Relaxed structures from a DFT study of these cases:
- Al vacancy in CuAl (C2/m)
- Cu vacancy in CuAl (C2/m)
- Cu on Al's site in CuAl (C2/m)
- interstitial Cu in CuAl (C2/m)
- interstitial Al in CuAl (C2/m)
- Al on Cu's site in CuAl (C2/m)

They can include metastable forms and reference structures, such as a clean host or a free molecule. Learned potentials proposed many of the starting structures, and made any amorphous part.

A periodic cell (Al119Cu120), relaxed in r2SCAN:
239
Lattice="-8.0556 -12.1939 -5.623 -8.0556 12.1939 -5.623 15.8991 0 -5.6252" pbc="T T T"
Cu -2.404 0 -15.595
Al -0.156 0 -14.275
Al -2.172 -2.031 -14.068
Al -2.172 2.031 -14.068
Al -4.196 0 -13.868
Al 1.799 -2.032 -13.844
Al 1.799 2.032 -13.844
Cu 5.698 -8.111 -12.595
Cu -0.293 -6.095 -12.596
Cu 5.699 -4.061 -12.596
Cu -0.293 -2.032 -12.599
Cu -6.276 0 -12.602
Cu 5.698 0 -12.598
Cu -0.293 2.032 -12.599
Cu 5.699 4.061 -12.596
Cu -0.293 6.095 -12.596
Cu 5.698 8.111 -12.595
Cu 4.048 -6.091 -12.536
Cu -1.939 -4.063 -12.531
Cu -7.924 -2.033 -12.535
Cu 4.05 -2.031 -12.528
Cu -1.942 0 -12.533
Cu -7.924 2.033 -12.535
Cu 4.05 2.031 -12.528
Cu -1.939 4.063 -12.531
Cu 4.048 6.091 -12.536
Al 6.372 -10.178 -11.317
Al 0.409 -8.132 -11.279
Al 6.394 -6.093 -11.271
Al 0.401 -4.064 -11.27
Al -5.586 -2.031 -11.27
Al 6.396 -2.029 -11.273
Al -11.573 0 -11.275
Al 0.397 0 -11.268
Al -5.586 2.031 -11.27
Al 6.396 2.029 -11.273
Al 0.401 4.064 -11.27
Al 6.394 6.093 -11.271
Al 0.409 8.132 -11.279
Al 6.372 10.178 -11.317
Al 3.311 -8.131 -11.23
Al -2.682 -6.096 -11.224
Cu 1.856 -6.097 -11.248
Cu -4.134 -4.064 -11.247
Al 3.308 -4.063 -11.22
Cu 7.847 -4.058 -11.243
Cu -10.121 -2.031 -11.249
Al -2.682 -2.031 -11.224
Cu 1.853 -2.031 -11.245
Al -8.665 0 -11.226
Cu -4.134 0 -11.247
Al 3.305 0 -11.219
Cu -10.121 2.031 -11.249
Al -2.682 2.031 -11.224
Cu 1.853 2.031 -11.245
Cu -4.134 4.064 -11.247
Al 3.308 4.063 -11.22
Cu 7.847 4.058 -11.243
Al -2.682 6.096 -11.224
Cu 1.856 6.097 -11.248
Al 3.311 8.131 -11.23
Cu 5.646 -8.138 -9.976
Cu -0.34 -6.097 -9.965
Cu -6.329 -4.063 -9.963
Cu 5.652 -4.062 -9.96
Cu -12.318 -2.031 -9.967
Cu -0.344 -2.033 -9.959
Cu -6.326 0 -9.961
Cu 5.652 0 -9.962
Cu -12.318 2.031 -9.967
Cu -0.344 2.033 -9.959
Cu -6.329 4.063 -9.963
Cu 5.652 4.062 -9.96
Cu -0.34 6.097 -9.965
Cu 5.646 8.138 -9.976
Cu 4.003 -10.173 -9.912
Cu -1.985 -8.131 -9.901
Cu 4.003 -6.099 -9.9
Cu -1.991 -4.063 -9.892
Cu -7.975 -2.032 -9.895
Cu 4.002 -2.031 -9.894
Cu -13.966 0 -9.897
Cu -1.992 0 -9.893
Cu -7.975 2.032 -9.895
Cu 4.002 2.031 -9.894
Cu -1.991 4.063 -9.892
Cu 4.003 6.099 -9.9
Cu -1.985 8.131 -9.901
Cu 4.003 10.173 -9.912
Al 1.915 -10.163 -8.662
Al -4.077 -8.129 -8.653
Al 7.898 -8.13 -8.655
Al 1.911 -6.096 -8.651
Al -10.067 -2.032 -8.651
Al 7.936 0 -8.672
Al -10.067 2.032 -8.651
Al 1.911 6.096 -8.651
Al -4.077 8.129 -8.653
Al 7.898 8.13 -8.655
Al 1.915 10.163 -8.662
Al -10.063 -6.099 -8.648
Al -4.081 -4.064 -8.647
Al 7.918 -4.041 -8.641
Al 1.909 -2.03 -8.645
Al -4.072 0 -8.626
Al 1.909 2.03 -8.645
Al 7.918 4.041 -8.641
Al -4.081 4.064 -8.647
Al -10.063 6.099 -8.648
Al -0.105 -8.13 -8.438
Al -6.102 -6.097 -8.43
Al 5.889 -6.097 -8.441
Al -12.083 -4.06 -8.434
Al -0.107 -4.064 -8.433
Al -6.096 -2.031 -8.426
Al 5.892 -2.03 -8.438
Al -12.083 0 -8.434
Al -0.11 0 -8.43
Al -6.096 2.031 -8.426
Al 5.892 2.03 -8.438
Al -12.083 4.06 -8.434
Al -0.107 4.064 -8.433
Al -6.102 6.097 -8.43
Al 5.889 6.097 -8.441
Al -0.105 8.13 -8.438
Al -2.121 -10.164 -8.226
Al -8.131 -8.153 -8.231
Al 3.869 -8.13 -8.224
Al -2.124 -6.098 -8.22
Al 9.851 -6.095 -8.223
Al -8.11 -4.063 -8.216
Al 3.865 -4.065 -8.218
Al -2.127 -2.031 -8.209
Al 9.902 -1.957 -8.208
Al -8.112 0 -8.219
Al 3.869 0 -8.216
Al -2.127 2.031 -8.209
Al 9.902 1.957 -8.208
Al -8.11 4.063 -8.216
Al 3.865 4.065 -8.218
Al -2.124 6.098 -8.22
Al 9.851 6.095 -8.223
Al 3.869 8.13 -8.224
Al -8.131 8.153 -8.231
Al -2.121 10.164 -8.226
Cu -4.214 -10.163 -6.978
Cu 1.778 -8.131 -6.979
Cu -4.215 -6.095 -6.972
Cu 1.773 -4.063 -6.97
Cu -4.215 -2.02 -6.959
Cu 7.776 -2.034 -6.982
Cu 1.774 0 -6.969
Cu 13.661 0 -7.008
Cu -4.215 2.02 -6.959
Cu 7.776 2.034 -6.982
Cu 1.773 4.063 -6.97
Cu -4.215 6.095 -6.972
Cu 1.778 8.131 -6.979
Cu -4.214 10.163 -6.978
Cu -5.864 -8.132 -6.912
Cu 0.128 -6.096 -6.907
Cu -5.858 -4.055 -6.895
Cu 6.115 -4.067 -6.911
Cu 12.118 -2.05 -6.93
Cu 0.121 -2.03 -6.897
Cu -5.864 0 -6.899
Cu 6.134 0 -6.917
Cu 0.121 2.03 -6.897
Cu 12.118 2.05 -6.93
Cu -5.858 4.055 -6.895
Cu 6.115 4.067 -6.911
Cu 0.128 6.096 -6.907
Cu -5.864 8.132 -6.912
Al -3.52 -8.131 -5.651
Al 8.471 0 -5.662
Al 11.401 0 -5.729
Al -3.52 8.131 -5.651
Al -6.608 -10.165 -5.598
Cu -8.059 -8.135 -5.628
Al -0.613 -8.13 -5.601
Al -6.607 -6.101 -5.6
Cu -2.068 -6.097 -5.623
Al 2.47 -6.098 -5.648
Al -3.523 -4.063 -5.641
Al -0.621 -4.062 -5.592
Cu 3.922 -4.065 -5.624
Al -6.584 -2.016 -5.554
Cu -2.08 -2.021 -5.609
Al 2.467 -2.031 -5.641
Al 5.376 -2.031 -5.607
Cu 9.924 -2.021 -5.64
Cu -8.05 0 -5.623
Al -0.627 0 -5.586
Cu 3.922 0 -5.624
Cu 15.894 0 -5.625
Al -6.584 2.016 -5.554
Cu -2.08 2.021 -5.609
Al 2.467 2.031 -5.641
Al 5.376 2.031 -5.607
Cu 9.924 2.021 -5.64
Al -3.523 4.063 -5.641
Al -0.621 4.062 -5.592
Cu 3.922 4.065 -5.624
Al -6.607 6.101 -5.6
Cu -2.068 6.097 -5.623
Al 2.47 6.098 -5.648
Cu -8.059 8.135 -5.628
Al -0.613 8.13 -5.601
Al -6.608 10.165 -5.598
Al -3.558 0 -5.519
Cu 7.722 -2.03 -4.351
Cu 7.722 2.03 -4.351
Cu -5.911 -8.133 -4.275
Cu -4.26 -6.103 -4.335
Cu 0.08 -6.098 -4.275
Cu -5.91 -4.083 -4.276
Cu 1.728 -4.067 -4.337
Cu -4.274 -2.05 -4.318
Cu 0.068 -2.034 -4.266
Cu 1.71 0 -4.331
Cu 6.069 0 -4.279
Cu 0.068 2.034 -4.266
Cu -4.274 2.05 -4.318
Cu -5.91 4.083 -4.276
Cu 1.728 4.067 -4.337
Cu -4.26 6.103 -4.335
Cu 0.08 6.098 -4.275
Cu -5.911 8.133 -4.275
Cu -5.818 0 -4.24
Al -2.058 -1.957 -3.04
Al 3.975 0 -3.033
Al -2.058 1.957 -3.04
Al -4.028 -4.052 -2.811
Al 1.952 -2.03 -2.811
Al 7.953 0 -2.818
Al 1.952 2.03 -2.811
Al -4.028 4.052 -2.811
Al -0.092 0 -2.576
Cu 2.191 0 -1.286

A periodic cell (Al119Cu120), relaxed in r2SCAN:
239
Lattice="-8.0556 -12.1939 -5.623 -8.0556 12.1939 -5.623 15.8991 0 -5.6252" pbc="T T T"
Cu -2.399 -0.003 -15.573
Al -0.153 0.007 -14.277
Al -2.154 -2.032 -14.084
Al -2.176 2.037 -14.053
Al -4.192 -0.005 -13.852
Al 1.797 -2.032 -13.845
Al 1.8 2.036 -13.843
Cu 5.699 -8.126 -12.594
Cu -0.29 -6.1 -12.595
Cu 5.697 -4.064 -12.6
Cu -0.291 -2.032 -12.597
Cu -6.28 0 -12.602
Cu 5.697 -0.001 -12.6
Cu -0.29 2.035 -12.595
Cu 5.699 4.061 -12.594
Cu -0.286 6.099 -12.599
Cu 4.05 -6.094 -12.528
Cu -1.937 -4.064 -12.538
Cu -7.929 -2.032 -12.534
Cu 4.048 -2.032 -12.529
Cu -1.937 -0.001 -12.538
Cu -7.926 2.031 -12.534
Cu 4.05 2.03 -12.528
Cu -1.937 4.066 -12.533
Cu 4.043 6.083 -12.546
Cu 5.672 8.066 -12.52
Al 6.375 10.162 -11.367
Al 0.405 -8.132 -11.269
Al 6.391 -6.093 -11.27
Cu -4.134 -4.065 -11.253
Al 0.402 -4.065 -11.27
Al -5.586 -2.032 -11.278
Al 6.39 -2.032 -11.269
Al -11.582 -0.001 -11.279
Cu -4.134 0 -11.253
Al 0.402 0.001 -11.27
Al -5.586 2.033 -11.274
Al 6.391 2.028 -11.27
Al 0.405 4.067 -11.269
Cu 1.86 6.103 -11.251
Al 0.411 8.132 -11.277
Al 3.325 8.144 -11.272
Al 6.403 -10.142 -11.245
Al 3.309 -8.128 -11.219
Cu 7.848 -8.117 -11.243
Al -2.681 -6.097 -11.226
Cu 1.855 -6.098 -11.244
Al 3.306 -4.063 -11.219
Cu -10.126 -2.032 -11.249
Al -2.68 -2.032 -11.233
Cu 1.855 -2.032 -11.246
Al -8.674 -0.001 -11.226
Al 3.306 -0.001 -11.219
Cu -10.125 2.03 -11.248
Al -2.681 2.033 -11.226
Cu 1.855 2.033 -11.244
Cu -4.134 4.066 -11.245
Al 3.309 4.064 -11.219
Cu 7.848 4.053 -11.243
Al -2.679 6.097 -11.224
Al 6.403 6.077 -11.245
Cu 5.647 -8.122 -9.956
Cu -0.34 -6.096 -9.96
Cu -6.331 -4.064 -9.969
Cu 5.648 -4.062 -9.962
Cu -12.323 -2.032 -9.969
Cu -0.341 -2.032 -9.968
Cu -6.331 -0.001 -9.969
Cu 5.648 -0.002 -9.962
Cu -12.32 2.031 -9.965
Cu -0.34 2.031 -9.96
Cu -6.328 4.062 -9.958
Cu 5.647 4.057 -9.956
Cu -0.337 6.099 -9.966
Cu 5.656 8.132 -9.95
Cu 4.006 -10.171 -9.91
Cu -1.987 -8.129 -9.898
Cu 3.998 -6.094 -9.89
Cu -1.987 -4.066 -9.904
Cu -7.979 -2.032 -9.898
Cu 3.998 -2.032 -9.889
Cu -13.966 0.001 -9.9
Cu -1.987 0.001 -9.904
Cu -7.977 2.029 -9.896
Cu 3.998 2.029 -9.89
Cu -1.987 4.065 -9.898
Cu 4.006 6.106 -9.91
Cu -1.991 8.13 -9.897
Cu 4.004 10.162 -9.911
Al 1.915 -10.162 -8.657
Al -4.081 -8.138 -8.652
Al -4.078 -4.067 -8.654
Al 7.91 -4.054 -8.652
Al -10.069 -2.032 -8.651
Al -4.078 0.002 -8.654
Al 7.91 -0.011 -8.652
Al -4.081 4.074 -8.652
Al 1.915 6.097 -8.657
Al -4.089 8.131 -8.655
Al 7.903 8.122 -8.654
Al 1.911 10.162 -8.659
Al 7.909 -8.118 -8.647
Al -10.068 -6.094 -8.65
Al 1.907 -6.093 -8.644
Al 1.906 -2.032 -8.645
Al -10.068 2.029 -8.65
Al 1.907 2.029 -8.644
Al 7.909 4.053 -8.647
Al -10.047 6.118 -8.633
Al -0.106 -8.129 -8.435
Al -6.094 -6.095 -8.435
Al 5.887 -6.091 -8.434
Al -12.085 -4.064 -8.435
Al -0.118 -4.061 -8.423
Al -6.098 -2.032 -8.439
Al 5.886 -2.032 -8.433
Al -12.085 -0.001 -8.435
Al -0.118 -0.004 -8.423
Al -6.094 2.03 -8.435
Al 5.887 2.026 -8.434
Al -12.08 4.064 -8.434
Al -0.106 4.064 -8.435
Al -6.128 6.112 -8.418
Al 5.88 6.092 -8.43
Al -0.106 8.131 -8.44
Al -2.124 -10.164 -8.222
Al -8.115 -8.128 -8.22
Al 3.865 -8.124 -8.217
Al -2.127 -6.101 -8.222
Al 9.871 -6.063 -8.218
Al -8.11 -4.064 -8.218
Al 3.863 -4.063 -8.212
Al -2.124 -2.032 -8.232
Al 9.906 -2.032 -8.207
Al -8.11 -0.001 -8.218
Al 3.863 -0.002 -8.212
Al -2.127 2.036 -8.222
Al 9.871 1.998 -8.218
Al -8.115 4.064 -8.22
Al 3.865 4.06 -8.217
Al -2.124 6.099 -8.222
Al 9.856 6.093 -8.22
Al 3.864 8.134 -8.229
Al -8.201 8.232 -8.244
Al -2.129 10.162 -8.222
Cu -4.217 -10.16 -6.978
Cu 1.775 -8.127 -6.973
Cu -4.215 -6.096 -6.97
Cu 1.767 -4.059 -6.957
Cu -4.212 -2.032 -6.99
Cu 7.779 -2.032 -6.985
Cu 12.171 -2.032 -6.961
Cu 1.767 -0.006 -6.957
Cu -4.215 2.031 -6.97
Cu 7.77 2.03 -6.976
Cu 1.775 4.063 -6.973
Cu -4.217 6.095 -6.978
Cu 1.776 8.129 -6.979
Cu -4.23 10.162 -6.983
Cu -5.862 -8.129 -6.91
Cu 0.125 -6.089 -6.899
Cu -5.857 -4.06 -6.9
Cu 6.124 -4.062 -6.906
Cu 0.119 -2.032 -6.902
Cu -5.857 -0.004 -6.9
Cu 6.124 -0.003 -6.906
Cu 13.728 0.063 -6.897
Cu 0.125 2.024 -6.899
Cu 12.099 2.046 -6.923
Cu -5.862 4.064 -6.91
Cu 6.119 4.063 -6.91
Cu 0.13 6.099 -6.911
Cu -5.869 8.129 -6.912
Al -3.509 -4.061 -5.66
Al -3.509 -0.004 -5.66
Al 8.466 -0.002 -5.654
Al 2.47 6.097 -5.651
Al -3.526 8.13 -5.656
Al -6.605 -10.16 -5.596
Al -3.525 -8.13 -5.648
Al -0.614 -8.135 -5.603
Al -6.593 -6.093 -5.59
Cu -2.069 -6.109 -5.626
Al 2.468 -6.097 -5.637
Cu -8.056 -4.066 -5.622
Al -0.641 -4.057 -5.562
Cu 3.924 -4.068 -5.625
Al -6.617 -2.032 -5.589
Cu -2.077 -2.032 -5.637
Al 2.472 -2.032 -5.621
Al 5.369 -2.032 -5.6
Cu 9.92 -2.032 -5.631
Cu -8.056 0.001 -5.622
Al -0.641 -0.008 -5.562
Cu 3.924 0.003 -5.625
Al 11.381 -0.015 -5.649
Al -6.593 2.028 -5.59
Cu -2.069 2.045 -5.626
Al 2.468 2.032 -5.637
Al 5.377 2.032 -5.601
Cu 9.916 2.026 -5.628
Al -3.525 4.065 -5.648
Al -0.614 4.07 -5.603
Cu 3.921 4.064 -5.622
Al -6.605 6.095 -5.596
Cu -2.069 6.1 -5.625
Cu -8.059 8.132 -5.635
Al -0.618 8.13 -5.603
Al -6.613 10.162 -5.594
Cu -4.306 -2.032 -4.401
Cu -5.904 -8.126 -4.273
Cu -4.249 -6.092 -4.324
Cu 0.079 -6.106 -4.282
Cu -5.892 -4.067 -4.261
Cu 1.719 -4.073 -4.325
Cu 0.075 -2.032 -4.31
Cu 7.714 -2.032 -4.349
Cu -5.892 0.003 -4.261
Cu 1.719 0.008 -4.325
Cu 6.065 -0.001 -4.274
Cu -4.249 2.027 -4.324
Cu 0.079 2.041 -4.282
Cu 7.718 2.03 -4.343
Cu -5.904 4.061 -4.273
Cu 1.727 4.068 -4.335
Cu -4.264 6.099 -4.342
Cu 0.078 6.1 -4.273
Cu -5.911 8.129 -4.277
Al 3.967 -0.001 -3.032
Al -1.991 2.012 -3.01
Al -3.896 -3.993 -2.88
Al -3.896 -0.072 -2.88
Al 1.906 -2.032 -2.802
Al 7.949 -0.002 -2.817
Al 1.927 2.018 -2.795
Al -4.024 4.065 -2.811
Al -0.145 -0.102 -2.621
Cu 2.187 0 -1.289
Cu -0.004 -0.003 -0.012

A periodic cell (Al119Cu120), relaxed in r2SCAN:
239
Lattice="-8.0556 -12.1939 -5.623 -8.0556 12.1939 -5.623 15.8991 0 -5.6252" pbc="T T T"
Cu -2.41 -0.015 -15.619
Al -0.162 0.004 -14.309
Al -2.07 -2.032 -14.208
Al -2.178 2.023 -14.07
Al -4.175 -0.025 -13.868
Al 1.797 -2.032 -13.845
Al 1.798 2.03 -13.849
Cu 5.697 -8.138 -12.594
Cu -0.294 -6.093 -12.606
Cu -1.932 -4.06 -12.552
Cu 5.702 -4.067 -12.597
Cu -0.298 -2.032 -12.603
Cu -6.27 0 -12.609
Cu -1.932 -0.005 -12.552
Cu 5.702 0.002 -12.597
Cu -0.294 2.029 -12.606
Cu 5.697 4.074 -12.594
Cu -0.296 6.095 -12.597
Cu 5.684 8.16 -12.562
Cu 4.052 -6.096 -12.53
Cu -7.919 -2.032 -12.535
Cu 4.055 -2.032 -12.528
Cu -7.925 2.033 -12.531
Cu 4.052 2.031 -12.53
Cu -1.942 4.06 -12.537
Cu 4.043 6.091 -12.536
Al 6.391 -10.194 -11.282
Al 0.401 -8.129 -11.275
Cu 1.853 -6.096 -11.252
Al 6.393 -6.102 -11.271
Cu -4.125 -4.06 -11.265
Al 0.398 -4.063 -11.28
Al -5.581 -2.032 -11.279
Al -2.665 -2.032 -11.27
Al 6.394 -2.032 -11.271
Al -11.575 -0.001 -11.271
Cu -4.125 -0.005 -11.265
Al 0.398 -0.001 -11.28
Al -5.583 2.03 -11.277
Cu 1.853 2.031 -11.252
Al 6.393 2.038 -11.271
Al 0.401 4.064 -11.275
Al 6.391 6.129 -11.282
Al 0.405 8.129 -11.274
Al 3.301 -8.127 -11.224
Al -2.677 -6.093 -11.227
Al 3.304 -4.064 -11.224
Cu -10.114 -2.032 -11.247
Cu 1.853 -2.032 -11.248
Al -8.666 0 -11.225
Al 3.304 -0.001 -11.224
Cu -10.119 2.032 -11.246
Al -2.677 2.028 -11.227
Cu -4.135 4.064 -11.246
Al 3.301 4.063 -11.224
Al -2.684 6.095 -11.223
Cu 1.855 6.104 -11.249
Al 3.332 8.137 -11.224
Cu 7.841 8.145 -11.243
Cu 7.841 12.178 -11.243
Cu 5.648 -8.136 -9.968
Cu -0.341 -6.094 -9.968
Cu -6.324 -4.064 -9.972
Cu 5.645 -4.065 -9.964
Cu -12.308 -2.032 -9.96
Cu -0.342 -2.032 -9.965
Cu -6.324 0 -9.972
Cu 5.645 0.001 -9.964
Cu -12.309 2.036 -9.96
Cu -0.341 2.03 -9.968
Cu -6.329 4.066 -9.961
Cu 5.648 4.071 -9.968
Cu -0.342 6.096 -9.965
Cu 5.645 8.145 -9.996
Cu 3.996 -10.154 -9.903
Cu -1.987 -8.127 -9.899
Cu 3.998 -6.096 -9.897
Cu -1.988 -4.059 -9.903
Cu -7.972 -2.032 -9.897
Cu 3.996 -2.032 -9.895
Cu -13.957 -0.001 -9.897
Cu -1.988 -0.005 -9.903
Cu -7.973 2.031 -9.897
Cu 3.998 2.032 -9.897
Cu -1.987 4.062 -9.899
Cu 3.996 6.089 -9.903
Cu -1.99 8.128 -9.897
Cu 4.002 10.162 -9.914
Al 1.913 -10.165 -8.653
Al -4.076 -8.131 -8.65
Al 7.9 -8.13 -8.652
Al -4.077 -4.063 -8.657
Al -4.077 -0.002 -8.657
Al -4.076 4.066 -8.65
Al 7.9 4.065 -8.652
Al 1.913 6.1 -8.653
Al 7.893 8.125 -8.686
Al 1.912 10.162 -8.665
Al -10.063 -6.098 -8.648
Al 1.908 -6.097 -8.65
Al 7.898 -4.063 -8.65
Al -10.062 -2.032 -8.649
Al 1.906 -2.032 -8.646
Al 7.898 -0.001 -8.65
Al -10.063 2.034 -8.648
Al 1.908 2.032 -8.65
Al -10.071 6.106 -8.643
Al -4.08 8.129 -8.645
Al -0.106 -8.127 -8.436
Al -6.091 -6.095 -8.436
Al 5.88 -6.098 -8.437
Al -12.079 -4.064 -8.432
Al -0.108 -4.063 -8.435
Al -6.091 -2.032 -8.438
Al 5.878 -2.032 -8.434
Al -12.079 -0.001 -8.432
Al -0.108 -0.001 -8.435
Al -6.091 2.03 -8.436
Al 5.88 2.033 -8.437
Al -12.083 4.064 -8.434
Al -0.106 4.063 -8.436
Al -6.103 6.1 -8.422
Al 5.878 6.107 -8.447
Al -0.106 8.129 -8.437
Al -2.121 -10.16 -8.22
Al -8.112 -8.127 -8.219
Al 3.862 -8.13 -8.223
Al -2.122 -6.094 -8.222
Al 9.851 -6.095 -8.22
Al -8.106 -4.063 -8.22
Al 3.862 -4.064 -8.217
Al -2.123 -2.032 -8.22
Al 9.854 -2.032 -8.213
Al -8.106 -0.001 -8.22
Al 3.862 -0.001 -8.217
Al -2.122 2.029 -8.222
Al 9.851 2.031 -8.22
Al -8.112 4.063 -8.219
Al 3.862 4.065 -8.223
Al -2.121 6.096 -8.22
Al 9.854 6.1 -8.226
Al -8.128 8.141 -8.183
Al 3.881 8.155 -8.245
Al -2.123 10.162 -8.218
Cu -4.209 -10.159 -6.972
Cu 1.774 -8.127 -6.972
Cu -4.211 -6.095 -6.974
Cu 1.771 -4.064 -6.967
Cu -4.21 -2.032 -6.977
Cu 7.758 -2.032 -6.973
Cu 1.771 -0.001 -6.967
Cu -4.211 2.03 -6.974
Cu 7.76 2.034 -6.974
Cu 1.774 4.062 -6.972
Cu -4.209 6.094 -6.972
Cu 1.786 8.129 -6.986
Cu -4.207 10.162 -6.971
Cu -5.857 -8.126 -6.905
Cu 0.127 -6.094 -6.902
Cu -5.856 -4.064 -6.902
Cu 6.113 -4.066 -6.906
Cu 0.123 -2.032 -6.9
Cu 12.096 -2.032 -6.898
Cu -5.856 -0.001 -6.902
Cu 6.113 0.001 -6.906
Cu 13.74 -0.031 -6.939
Cu 0.127 2.029 -6.902
Cu 12.098 2.038 -6.913
Cu -5.857 4.061 -6.905
Cu 6.113 4.069 -6.914
Cu 0.13 6.096 -6.908
Cu -5.863 8.133 -6.899
Al 8.46 0 -5.651
Al 2.473 6.099 -5.654
Al -6.599 -10.167 -5.592
Cu -8.057 -8.148 -5.622
Al -3.517 -8.127 -5.648
Al -0.612 -8.127 -5.596
Al -6.606 -6.1 -5.599
Cu -2.067 -6.096 -5.622
Al 2.464 -6.095 -5.64
Cu -8.055 -4.069 -5.621
Al -3.52 -4.062 -5.641
Al -0.619 -4.063 -5.588
Cu 3.915 -4.065 -5.617
Al -6.606 -2.032 -5.597
Cu -2.071 -2.032 -5.6
Al 2.462 -2.032 -5.638
Al 5.367 -2.032 -5.598
Cu 9.902 -2.032 -5.624
Cu -8.055 0.005 -5.621
Al -3.52 -0.002 -5.641
Al -0.619 -0.002 -5.588
Cu 3.915 0.001 -5.617
Al 11.387 -0.007 -5.601
Al -6.606 2.036 -5.599
Cu -2.067 2.032 -5.622
Al 2.464 2.031 -5.64
Al 5.372 2.034 -5.6
Cu 9.91 2.025 -5.626
Cu -8.057 4.083 -5.622
Al -3.517 4.063 -5.648
Al -0.612 4.062 -5.596
Cu 3.92 4.066 -5.623
Al -6.599 6.103 -5.592
Cu -2.063 6.097 -5.623
Al -3.52 8.131 -5.648
Al -0.61 8.13 -5.602
Al -6.592 10.162 -5.587
Cu -5.907 -8.129 -4.274
Cu -4.266 -6.095 -4.338
Cu 0.074 -6.092 -4.262
Cu -5.908 -4.066 -4.267
Cu 1.716 -4.063 -4.322
Cu -4.27 -2.032 -4.341
Cu 0.076 -2.032 -4.272
Cu 7.706 -2.032 -4.343
Cu -5.908 0.001 -4.267
Cu 1.716 -0.002 -4.322
Cu 6.065 0.001 -4.274
Cu -4.266 2.031 -4.338
Cu 0.074 2.028 -4.262
Cu 7.713 2.033 -4.342
Cu -5.907 4.064 -4.274
Cu 1.726 4.064 -4.338
Cu -4.254 6.093 -4.337
Cu 0.082 6.098 -4.274
Cu -5.901 8.131 -4.274
Al -1.99 -2.032 -2.961
Al 3.975 0 -3.022
Al -2.016 2.023 -3.02
Al -4.016 -4.053 -2.802
Al 1.947 -2.032 -2.792
Al -4.016 -0.011 -2.802
Al 7.95 0 -2.814
Al 1.953 2.03 -2.799
Al -4.027 4.066 -2.811
Al -0.072 -0.011 -2.56
Cu 2.192 -0.003 -1.276
